Relaxed structures: Im-3m Na(100) on Pm-3m NbRh3(100)

4 cells of Na(100) on 5 of NbRh3(100), with [010] along [012]; the film is strained by +3.1% and +3.1% in the plane and −3.5% along its normal. The learned potential PET-MAD placed the film on the substrate, for up to three pairs of terminations. DFT then relaxed up to 6 Å on each side of the interface, with the rest of the substrate held and the rest of the film rigid, and the same atoms of each slab alone.

The interface (Na24Nb15Rh45), relaxed in r2SCAN+rVV10:
84
Lattice="3.8597 7.7194 0 -7.7194 3.8597 0 0 0 34.56" pbc="T T F"
Rh -1.93 1.93 6.974
Nb -7.717 3.859 7.021
Nb -3.857 3.859 7.021
Nb 0.002 3.859 7.021
Rh -5.789 5.789 6.974
Rh -1.93 5.789 6.974
Rh 1.93 5.789 6.974
Nb -3.857 7.719 7.021
Nb 0.002 7.719 7.021
Rh -1.93 9.649 6.974
Rh -0.001 1.928 8.832
Rh -5.791 3.86 8.833
Rh -1.932 3.86 8.833
Rh 1.928 3.86 8.833
Rh -3.86 5.788 8.832
Rh -0.001 5.788 8.832
Rh -1.932 7.719 8.833
Rh 1.928 7.719 8.833
Rh -3.86 9.648 8.832
Rh -0.001 9.648 8.832
Nb -0.001 0.001 10.821
Rh -1.929 1.93 10.783
Nb -3.86 3.86 10.821
Nb -0.001 3.86 10.821
Rh -5.789 5.789 10.783
Rh -1.929 5.789 10.783
Rh 1.93 5.789 10.783
Nb -3.86 7.72 10.821
Nb -0.001 7.72 10.821
Rh -1.929 9.649 10.783
Rh -3.859 1.931 12.693
Rh 0.001 1.93 12.694
Rh -5.791 3.86 12.693
Rh -1.93 3.86 12.694
Rh 1.931 3.86 12.694
Rh -3.859 5.79 12.693
Rh 0 5.79 12.694
Rh -1.929 7.719 12.693
Rh 1.93 7.72 12.692
Rh -3.86 9.648 12.693
Rh -1.927 1.926 14.617
Rh -5.784 5.79 14.62
Rh -1.934 5.79 14.62
Rh 1.929 5.795 14.617
Rh -1.929 9.649 14.609
Nb -3.862 3.873 14.712
Nb 0.001 3.86 14.705
Nb -3.856 7.708 14.712
Nb 0.012 7.72 14.711
Nb 3.849 7.721 14.711
Rh -3.859 1.941 16.448
Rh -3.858 9.639 16.448
Rh 0.007 1.926 16.458
Rh -5.803 3.856 16.455
Rh -1.938 3.853 16.454
Rh -3.858 5.791 16.509
Rh -0.005 5.795 16.457
Rh -5.78 7.727 16.454
Rh -1.913 7.725 16.456
Rh 1.931 7.721 16.505
Na -4.264 3.542 18.813
Na -1.8 5.5 18.828
Na -5.895 6.096 18.837
Na -0.082 8.034 18.766
Na -3.428 8.064 18.829
Na -3.756 11.284 18.755
Na -1.476 2.306 18.903
Na 1.504 5.442 18.887
Na -1.882 9.668 21.743
Na 0.051 3.876 21.808
Na -3.807 5.801 21.821
Na 1.982 7.732 21.816
Na -2.843 2.91 23.973
Na -6.702 4.84 23.973
Na -0.913 6.769 23.973
Na -4.773 8.699 23.973
Na 0.04 3.86 25.981
Na -3.82 5.79 25.981
Na 1.97 7.719 25.981
Na -1.89 9.649 25.981
Na -2.855 2.899 27.997
Na -6.714 4.829 27.997
Na -0.925 6.759 27.997
Na -4.784 8.688 27.997

The strained slab of Im-3m Na(100) alone (Na24), relaxed in r2SCAN+rVV10:
24
Lattice="3.8597 7.7194 0 -7.7194 3.8597 0 0 0 24" pbc="T T F"
Na 0.08 3.885 6.63
Na -3.784 5.812 6.629
Na 2.006 7.74 6.631
Na -1.856 9.671 6.633
Na -2.817 2.917 8.709
Na -6.681 4.848 8.711
Na -0.893 6.774 8.714
Na -4.748 8.704 8.715
Na 0.074 3.879 10.834
Na -3.788 5.807 10.834
Na 2.003 7.739 10.831
Na -1.854 9.671 10.831
Na -2.822 2.913 12.999
Na -6.682 4.843 12.999
Na -0.892 6.773 12.999
Na -4.752 8.703 12.999
Na 0.06 3.863 15.007
Na -3.799 5.793 15.007
Na 1.99 7.723 15.007
Na -1.87 9.653 15.007
Na -2.834 2.903 17.023
Na -6.694 4.832 17.023
Na -0.904 6.762 17.023
Na -4.764 8.692 17.023

The interface (Na24Nb15Rh45), relaxed in r2SCAN+rVV10:
84
Lattice="3.8597 7.7194 0 -7.7194 3.8597 0 0 0 34.56" pbc="T T F"
Rh -3.858 1.93 6.902
Rh 0.002 1.93 6.902
Rh -5.787 3.857 6.902
Rh -1.927 3.857 6.902
Rh -3.858 5.789 6.902
Rh 0.002 5.789 6.902
Rh -5.787 7.717 6.902
Rh -1.927 7.717 6.902
Rh 1.932 7.717 6.902
Rh -3.858 9.649 6.902
Nb 0 0 8.658
Rh -1.93 1.929 8.699
Nb -3.859 3.859 8.658
Nb 0 3.859 8.658
Rh -5.79 5.788 8.699
Rh -1.93 5.788 8.699
Rh 1.93 5.788 8.699
Nb -3.859 7.719 8.658
Nb 0 7.719 8.658
Rh -1.93 9.648 8.699
Rh -3.859 1.929 10.634
Rh 0.001 1.929 10.634
Rh -5.791 3.859 10.635
Rh -1.931 3.859 10.635
Rh 1.929 3.859 10.635
Rh -3.859 5.788 10.634
Rh 0.001 5.789 10.634
Rh -1.931 7.719 10.635
Rh 1.929 7.719 10.635
Rh -3.859 9.648 10.634
Rh -1.93 1.927 12.549
Nb -3.86 3.857 12.516
Nb -0.001 3.858 12.515
Rh -5.789 5.787 12.548
Rh -1.93 5.788 12.549
Rh 1.929 5.788 12.548
Nb -3.859 7.717 12.515
Nb -0.001 7.718 12.514
Nb 3.859 7.717 12.515
Rh -1.928 9.647 12.549
Rh 0.004 1.927 14.516
Rh -5.791 3.861 14.516
Rh -1.931 3.855 14.516
Rh -3.866 5.785 14.517
Rh -0.004 5.789 14.516
Rh -5.786 7.71 14.515
Rh -1.926 7.716 14.517
Rh 1.923 7.718 14.516
Rh -3.859 9.645 14.51
Rh 0.003 9.642 14.519
Nb -3.865 3.847 16.261
Nb 0.006 3.865 16.257
Nb -3.849 7.718 16.272
Nb -0.003 7.71 16.313
Nb 3.846 7.712 16.262
Rh -1.912 1.914 16.448
Rh -1.951 5.797 16.442
Rh 1.923 5.779 16.426
Rh -1.916 9.647 16.432
Rh -5.795 5.788 16.484
Na -0.005 2.073 18.963
Na -3.284 2.286 19.043
Na -3.974 5.518 18.997
Na 1.927 7.284 19.007
Na -1.972 7.971 18.97
Na -5.476 8.162 19.037
Na -6.281 3.22 19.071
Na -0.799 5.206 19.083
Na -1.903 3.477 22.018
Na -5.802 5.442 22.012
Na 0.003 7.36 21.98
Na -3.829 9.261 21.981
Na -0.954 0.593 24.105
Na -4.814 2.522 24.105
Na 0.976 4.452 24.105
Na -2.884 6.382 24.105
Na -1.931 3.473 26.113
Na -5.791 5.403 26.113
Na -0.001 7.332 26.113
Na -3.861 9.262 26.113
Na -0.966 0.582 28.129
Na -4.825 2.512 28.129
Na 0.964 4.442 28.129
Na -2.896 6.371 28.129
